Relaxed structures: WSi2N4 on WSe2

In the stack, the two sheets are strained by up to about 3% to share a cell.

The stack (N16Se6Si8W7), relaxed in r2SCAN+rVV10:
37
Lattice="5.757 0 0 2.8785 4.9857 0 0 0 27.6751" pbc="T T F"
Se 1.918 0 7.005
Se 4.797 1.661 7.005
Se 1.919 3.324 7.006
W 0 0 8.666
W 2.878 1.662 8.666
W 5.757 3.324 8.664
Se 4.799 1.666 10.325
Se 7.673 3.324 10.327
Se 4.798 4.982 10.326
N 1.749 1.003 13.704
N 4.627 0.999 13.707
N 3.19 3.494 13.702
N 6.066 3.494 13.7
Si 3.189 1.832 14.199
Si 6.066 1.832 14.199
Si 4.628 4.326 14.197
Si 7.506 4.323 14.198
N 3.188 1.832 15.931
N 6.066 1.832 15.931
N 4.628 4.325 15.93
N 7.506 4.324 15.93
W 0.309 0.17 17.19
W 3.188 0.17 17.19
W 1.749 2.663 17.191
W 4.627 2.663 17.19
N 3.188 1.832 18.451
N 6.067 1.832 18.45
N 4.628 4.325 18.45
N 7.506 4.325 18.45
Si 3.189 1.832 20.183
Si 6.068 1.832 20.183
Si 4.629 4.325 20.183
Si 7.507 4.325 20.183
N 1.75 1.001 20.681
N 4.629 1.001 20.681
N 3.189 3.494 20.681
N 6.068 3.494 20.68
